Relaxed structures: P63mc CdBr2(0001) [4H polytype] on P21/c La2Si2O7(001)

7 cells of CdBr2(0001) on 2 of La2Si2O7(001), with [5-4-10] along [110]; the film is strained by +2.8% and −4.3% in the plane and +1.4% along its normal. The learned potential PET-MAD placed the film on the substrate, for up to three pairs of terminations. DFT then relaxed up to 6 Å on each side of the interface, with the rest of the substrate held and the rest of the film rigid, and the same atoms of each slab alone.

The interface (56 Br, 28 Cd, 24 La, 84 O and 24 Si atoms), relaxed in r2SCAN+rVV10:
216
Lattice="5.4243 8.7458 0 -5.4243 8.7458 0 0 0 57.6" pbc="T T F"
O -1.926 3.251 6.708
O -1.926 11.997 6.708
La -3.741 10.898 7.246
La 1.684 10.898 7.246
O 0.544 3.92 7.332
O 0.544 12.666 7.332
Si -1.016 4.219 7.651
O -1.374 5.777 7.686
Si -1.016 12.964 7.651
O -1.374 14.523 7.686
O 0.098 1.232 8.919
O -4.178 6.981 8.856
O 1.246 6.981 8.856
La -1.108 7.543 8.943
La 4.316 7.543 8.943
O 0.098 9.978 8.919
O -1.272 3.617 9.195
O -2.484 9.982 9.153
O 2.94 9.982 9.153
O -1.272 12.363 9.195
Si -1.139 2.062 9.62
Si -1.139 10.808 9.62
Si -3.954 6.635 10.399
Si 1.471 6.635 10.399
O 1.414 5.079 10.87
O -2.571 7.35 10.903
O 2.853 7.35 10.903
O 1.414 13.825 10.87
O 0.222 7.448 11.124
O 0.222 16.194 11.124
O -0.895 1.913 11.206
La -3.961 9.674 11.168
La 1.464 9.674 11.168
O -0.895 10.659 11.206
O -3.46 11.619 12.297
O 1.965 11.619 12.297
Si 1.575 4.435 12.361
Si 1.575 13.18 12.361
La -1.223 7.076 13.048
La 4.201 7.076 13.048
O 0.219 4.668 13.241
O -2.616 5.109 13.175
O 2.808 5.109 13.175
O 0.219 13.414 13.241
O -2.697 9.041 13.338
O 2.728 9.041 13.338
O 0.138 0.736 13.404
O 0.138 9.482 13.404
La -1.255 2.703 13.532
La -1.255 11.449 13.532
Si -4.053 8.808 14.219
Si 1.371 8.808 14.219
O -4.443 7.246 14.282
O 0.981 7.246 14.282
O -1.645 6.428 15.347
O 3.78 6.428 15.347
La 1.495 5.317 15.402
La 1.495 14.063 15.402
O -2.654 11.843 15.538
O 2.77 11.843 15.538
O -3.883 9.431 15.712
O 1.542 9.431 15.712
O 0.181 3.019 15.794
O 0.181 11.764 15.794
Si -3.879 10.971 16.218
Si 1.545 10.971 16.218
Si -1.358 6.52 16.93
Si -1.358 15.266 16.93
O 0.006 5.727 17.354
O -1.354 8.061 17.436
O 4.07 8.061 17.436
O 0.006 14.473 17.354
O -2.583 5.648 17.61
O 2.841 5.648 17.61
La -1.307 3.428 17.745
La -1.307 12.174 17.745
O -3.592 11.064 17.801
O 1.832 11.064 17.801
O -0.794 1.5 18.866
Si -1.184 8.684 18.929
Si 4.24 8.684 18.929
O -0.794 10.246 18.866
La 1.442 6.043 19.616
La 1.442 14.788 19.616
O 0.049 8.01 19.744
O 0.049 16.756 19.744
O -2.54 8.451 19.81
O 2.884 8.451 19.81
O -0.031 4.078 19.907
O -0.031 12.824 19.907
O -2.621 12.383 19.973
O 2.803 12.383 19.973
La -4.014 10.415 20.1
La 1.41 10.415 20.1
Si -1.384 4.284 20.809
Si -1.385 13.031 20.81
O -1.761 5.851 20.899
O -1.757 14.597 20.901
O 1.086 6.83 21.891
O 1.053 15.528 21.949
O -0.025 1.285 22.038
La -1.277 7.814 21.965
La 4.157 7.819 21.961
O -0.034 10.029 22.034
O -1.219 3.647 22.306
O -2.667 10.117 22.274
O 2.764 10.137 22.266
O -1.228 12.387 22.306
Si -1.27 2.09 22.778
Si -1.28 10.829 22.777
Si 1.337 6.641 23.468
Si 1.292 15.368 23.538
O 1.538 5.079 23.858
O -2.789 7.461 23.994
O 2.652 7.501 23.961
O 1.386 13.816 23.989
O 0.081 7.437 24.175
La -4.125 9.87 24.233
La 1.304 9.886 24.213
O 0.051 16.192 24.246
O -1.035 1.709 24.315
O -1.041 10.462 24.316
O 1.601 2.937 25.447
Si 1.133 4.469 25.366
O -0.461 4.667 25.523
O 1.559 11.643 25.491
Si 1.195 13.207 25.536
La -1.459 6.519 25.848
La 3.847 6.5 25.867
O -0.345 13.502 25.972
O 1.89 5.516 26.369
O -3.261 5.388 26.456
Br -1.631 8.872 28.603
Br -0.094 1.452 28.686
Br 2.289 7.755 28.701
Br 1.467 11.439 28.726
Br -2.366 12.619 28.703
Br -0.818 5.194 28.785
Br 0.598 15.279 28.774
Cd 1.519 5.56 30.227
Cd -1.686 3.071 30.286
Cd -2.399 6.845 30.326
Cd 0.683 9.399 30.309
Cd -3.229 10.614 30.26
Cd -0.128 13.076 30.259
Cd 4.585 8.142 30.409
Br -0.053 7.272 31.823
Br 0.624 3.508 31.856
Br -3.911 8.537 31.891
Br 2.995 9.756 31.926
Br -0.92 10.973 31.872
Br 2.176 13.51 31.859
Br -1.69 14.73 31.884
Br -0.204 1.351 35.028
Br -0.979 5.099 35.028
Br 2.12 7.598 35.028
Br -1.754 8.848 35.028
Br 1.345 11.347 35.028
Br -2.529 12.596 35.028
Br 0.571 15.095 35.028
Cd 0.581 3.44 36.617
Cd 3.681 5.939 36.617
Cd -0.194 7.189 36.617
Cd -4.068 8.438 36.617
Cd 2.906 9.687 36.617
Cd -0.969 10.937 36.617
Cd 2.131 13.436 36.617
Br -1.742 3.027 38.206
Br 1.358 5.526 38.206
Br -2.517 6.776 38.206
Br 4.457 8.025 38.206
Br 0.583 9.274 38.206
Br -3.292 10.524 38.206
Br -0.192 13.022 38.206
Br -0.172 1.372 41.431
Br -0.946 5.12 41.431
Br 2.153 7.619 41.431
Br -1.721 8.869 41.431
Br 1.378 11.367 41.431
Br -2.496 12.617 41.431
Br 0.603 15.116 41.431
Cd -1.73 3.032 43.021
Cd 1.37 5.531 43.021
Cd -2.505 6.78 43.021
Cd 4.469 8.03 43.021
Cd 0.595 9.279 43.021
Cd -3.28 10.529 43.021
Cd -0.18 13.027 43.021
Br 0.593 3.447 44.612
Br -0.182 7.195 44.612
Br -4.056 8.444 44.612
Br 2.918 9.694 44.612
Br -0.957 10.943 44.612
Br 2.143 13.442 44.612
Br -1.731 14.691 44.612
Br -0.287 1.304 47.761
Br -1.062 5.052 47.761
Br 2.038 7.551 47.761
Br -1.836 8.8 47.761
Br 1.263 11.299 47.761
Br -2.611 12.549 47.761
Br 0.488 15.047 47.761
Cd 0.502 3.396 49.339
Cd 3.601 5.895 49.339
Cd -0.273 7.144 49.339
Cd -4.148 8.394 49.339
Cd 2.826 9.643 49.339
Cd -1.048 10.892 49.339
Cd 2.051 13.391 49.339
Br -1.814 2.986 50.921
Br 1.286 5.484 50.921
Br -2.589 6.734 50.921
Br 4.385 7.983 50.921
Br 0.511 9.232 50.921
Br -3.364 10.482 50.921
Br -0.264 12.981 50.921

The strained slab of P63mc CdBr2(0001) [4H polytype] alone (56 Br and 28 Cd atoms), relaxed in r2SCAN+rVV10:
84
Lattice="5.4243 8.7458 0 -5.4243 8.7458 0 0 0 35.84" pbc="T T F"
Br -0.093 1.452 6.81
Br -0.868 5.199 6.815
Br 2.231 7.699 6.814
Br -1.643 8.947 6.813
Br 1.457 11.444 6.812
Br -2.419 12.691 6.813
Br 0.68 15.193 6.812
Cd -1.652 3.108 8.395
Cd 1.451 5.607 8.398
Cd -2.428 6.857 8.394
Cd 4.548 8.106 8.393
Cd 0.674 9.356 8.396
Cd -3.201 10.603 8.398
Cd -0.1 13.102 8.395
Br 0.662 3.513 9.971
Br -0.113 7.261 9.972
Br -3.988 8.511 9.974
Br 2.987 9.761 9.973
Br -0.888 11.01 9.973
Br 2.214 13.509 9.972
Br -1.661 14.759 9.973
Br -0.201 1.375 13.138
Br -0.976 5.123 13.138
Br 2.124 7.622 13.138
Br -1.751 8.871 13.138
Br 1.349 11.37 13.138
Br -2.526 12.62 13.138
Br 0.574 15.118 13.138
Cd 0.584 3.464 14.726
Cd 3.684 5.963 14.726
Cd -0.19 7.212 14.726
Cd -4.065 8.462 14.726
Cd 2.909 9.711 14.726
Cd -0.965 10.96 14.726
Cd 2.134 13.459 14.726
Br -1.739 3.051 16.316
Br 1.361 5.55 16.316
Br -2.514 6.799 16.316
Br 4.461 8.049 16.316
Br 0.586 9.298 16.316
Br -3.288 10.547 16.316
Br -0.189 13.046 16.316
Br -0.168 1.396 19.54
Br -0.943 5.144 19.54
Br 2.156 7.643 19.54
Br -1.718 8.892 19.54
Br 1.381 11.391 19.54
Br -2.493 12.641 19.54
Br 0.607 15.139 19.54
Cd -1.726 3.056 21.13
Cd 1.373 5.555 21.13
Cd -2.501 6.804 21.13
Cd 4.473 8.054 21.13
Cd 0.598 9.303 21.13
Cd -3.276 10.552 21.13
Cd -0.177 13.051 21.13
Br 0.596 3.47 22.722
Br 3.696 5.969 22.722
Br -0.178 7.218 22.722
Br -4.053 8.468 22.722
Br 2.921 9.717 22.722
Br -0.953 10.967 22.722
Br 2.146 13.465 22.722
Br -0.283 1.328 25.87
Br -1.058 5.076 25.87
Br 2.041 7.575 25.87
Br -1.833 8.824 25.87
Br 1.266 11.323 25.87
Br -2.608 12.572 25.87
Br 0.491 15.071 25.87
Cd 0.505 3.42 27.448
Cd 3.604 5.918 27.448
Cd -0.27 7.168 27.448
Cd -4.145 8.417 27.448
Cd 2.83 9.667 27.448
Cd -1.045 10.916 27.448
Cd 2.055 13.415 27.448
Br -1.811 3.009 29.03
Br 1.289 5.508 29.03
Br -2.586 6.757 29.03
Br 4.388 8.007 29.03
Br 0.514 9.256 29.03
Br -3.361 10.506 29.03
Br -0.261 13.004 29.03

The interface (56 Br, 28 Cd, 24 La, 84 O and 24 Si atoms), relaxed in r2SCAN+rVV10:
216
Lattice="5.4243 8.7458 0 -5.4243 8.7458 0 0 0 60.48" pbc="T T F"
O -0.005 4.089 7.767
O -0.005 12.835 7.767
O -2.684 12.591 7.936
O 2.74 12.591 7.936
La 1.495 5.597 8.017
La 1.495 14.343 8.017
Si -1.318 4.247 8.665
Si -1.318 12.992 8.665
O -1.51 5.895 8.902
O -1.51 14.64 8.902
O -1.134 3.49 10.098
O 1.218 6.728 10.064
O -1.134 12.236 10.098
O 1.218 15.474 10.064
La -1.241 7.782 10.299
La 4.183 7.782 10.299
O 0.071 1.001 10.353
O 0.071 9.747 10.353
O -2.416 9.898 10.687
O 3.008 9.898 10.687
Si -1.078 2.062 10.871
Si -1.078 10.808 10.871
Si -4.023 6.577 11.67
Si 1.401 6.577 11.67
O 1.389 5.036 12.142
O 1.389 13.782 12.142
O -2.671 7.328 12.16
O 2.753 7.328 12.16
O 0.139 7.409 12.305
O 0.139 16.154 12.305
O -0.738 2.287 12.447
La -4.012 9.739 12.413
La 1.412 9.739 12.413
O -0.738 11.032 12.447
Si 1.575 4.435 13.648
O -3.46 11.619 13.584
O 1.965 11.619 13.584
Si 1.575 13.18 13.648
La -1.223 7.076 14.335
La 4.201 7.076 14.335
O 0.219 4.668 14.528
O -2.616 5.109 14.462
O 2.808 5.109 14.462
O 0.219 13.414 14.528
O -2.697 9.041 14.625
O 2.728 9.041 14.625
O 0.138 0.736 14.691
O 0.138 9.482 14.691
La -1.255 2.703 14.818
La -1.255 11.449 14.818
Si -4.053 8.808 15.505
Si 1.371 8.808 15.505
O -4.443 7.246 15.569
O 0.981 7.246 15.569
O -1.645 6.428 16.634
O 3.78 6.428 16.634
La 1.495 5.317 16.689
La 1.495 14.063 16.689
O -2.654 11.843 16.825
O 2.77 11.843 16.825
O -3.883 9.431 16.999
O 1.542 9.431 16.999
O 0.181 3.019 17.081
O 0.181 11.764 17.081
Si -3.879 10.971 17.505
Si 1.545 10.971 17.505
Si -1.358 6.52 18.216
Si -1.358 15.266 18.216
O 0.006 5.727 18.641
O 0.006 14.473 18.641
O -1.354 8.061 18.723
O 4.07 8.061 18.723
O -2.583 5.648 18.897
O 2.841 5.648 18.897
La -1.307 3.428 19.032
La -1.307 12.174 19.032
O -3.592 11.064 19.088
O 1.832 11.064 19.088
O -0.794 1.5 20.152
Si -1.184 8.684 20.216
Si 4.24 8.684 20.216
O -0.794 10.246 20.152
La 1.442 6.043 20.903
La 1.442 14.788 20.903
O 0.049 8.01 21.03
O 0.049 16.756 21.03
O -2.54 8.451 21.096
O 2.884 8.451 21.096
O -0.031 4.078 21.193
O -0.031 12.824 21.193
O -2.621 12.383 21.259
O 2.803 12.383 21.259
La -4.014 10.415 21.387
La 1.41 10.415 21.387
Si -1.388 4.326 22.067
O -1.801 5.877 22.107
O 3.622 5.878 22.103
Si -1.389 13.072 22.066
O 0.904 15.235 23.239
O 0.892 6.437 23.275
La -1.235 7.764 23.289
La 4.189 7.767 23.286
O 0.049 1.345 23.427
O 0.041 10.099 23.437
O -1.216 3.724 23.583
O -2.578 10.166 23.576
O 2.855 10.159 23.567
O -1.22 12.476 23.584
Si -1.217 2.177 24.049
Si -1.226 10.931 24.059
Si 1.237 6.676 24.845
Si 1.247 15.432 24.814
O -2.832 7.58 25.025
O 2.588 7.57 25.025
O 0.105 7.753 25.359
La -3.994 9.713 25.441
La 1.434 9.701 25.428
O 0.113 16.492 25.355
O 1.253 13.974 25.535
O -1.043 2.014 25.658
O 1.243 5.264 25.655
O -1.073 10.779 25.672
O 1.675 11.621 26.828
O 1.632 2.905 26.889
Si 1.561 13.28 26.979
Si 1.543 4.566 27.1
O -2.44 5.005 27.542
La -1.184 3.245 27.657
O 2.969 5.005 27.689
La -1.199 11.985 27.688
O 0.33 13.508 27.985
O 0.321 4.779 28.124
Br 1.377 7.378 30.435
Br -2.506 8.639 30.449
Br 4.49 9.963 30.462
Br 0.608 11.15 30.511
Br 2.225 3.597 30.559
Br -1.758 4.882 30.606
Br -0.205 14.921 30.551
Cd 0.585 5.319 32.025
Cd 3.651 7.771 32.033
Cd -0.178 9.007 32.019
Cd -3.351 6.571 32.088
Cd -3.979 10.291 32.137
Cd 2.972 11.586 32.225
Cd -0.943 12.836 32.17
Br -0.997 6.965 33.636
Br 2.153 9.441 33.631
Br -0.126 3.221 33.692
Br 2.843 5.714 33.688
Br -4.872 8.245 33.664
Br -1.669 10.67 33.686
Br 1.337 13.216 33.733
Br 2.047 3.559 36.833
Br -1.827 4.809 36.833
Br 1.272 7.308 36.833
Br -2.602 8.557 36.833
Br 4.372 9.806 36.833
Br 0.497 11.056 36.833
Br -0.278 14.804 36.833
Cd -0.267 3.15 38.421
Cd 2.833 5.649 38.421
Cd -1.042 6.898 38.421
Cd -4.916 8.147 38.421
Cd 2.058 9.397 38.421
Cd -1.817 10.646 38.421
Cd 1.283 13.145 38.421
Br 0.51 5.235 40.011
Br -3.365 6.485 40.011
Br 3.609 7.734 40.011
Br -0.265 8.984 40.011
Br -4.14 10.233 40.011
Br 2.834 11.482 40.011
Br -1.04 12.732 40.011
Br 2.08 3.58 43.235
Br -1.795 4.83 43.235
Br 1.305 7.329 43.235
Br -2.569 8.578 43.235
Br 4.405 9.827 43.235
Br 0.53 11.077 43.235
Br -0.245 14.825 43.235
Cd 0.522 5.24 44.826
Cd -3.353 6.49 44.826
Cd 3.621 7.739 44.826
Cd -0.253 8.989 44.826
Cd -4.128 10.238 44.826
Cd 2.846 11.488 44.826
Cd -1.028 12.737 44.826
Br -0.255 3.156 46.417
Br 2.845 5.655 46.417
Br -1.03 6.904 46.417
Br -4.904 8.153 46.417
Br 2.07 9.403 46.417
Br -1.805 10.652 46.417
Br 1.295 13.151 46.417
Br 1.965 3.512 49.565
Br -1.91 4.762 49.565
Br 1.19 7.26 49.565
Br -2.685 8.51 49.565
Br 4.289 9.759 49.565
Br 0.415 11.009 49.565
Br -0.36 14.757 49.565
Cd -0.347 3.105 51.143
Cd 2.753 5.604 51.143
Cd -1.121 6.854 51.143
Cd -4.996 8.103 51.143
Cd 1.978 9.352 51.143
Cd -1.896 10.602 51.143
Cd 1.203 13.101 51.143
Br 0.438 5.194 52.725
Br -3.437 6.443 52.725
Br 3.537 7.692 52.725
Br -0.337 8.942 52.725
Br -4.212 10.191 52.725
Br 2.762 11.441 52.725
Br -1.112 12.69 52.725
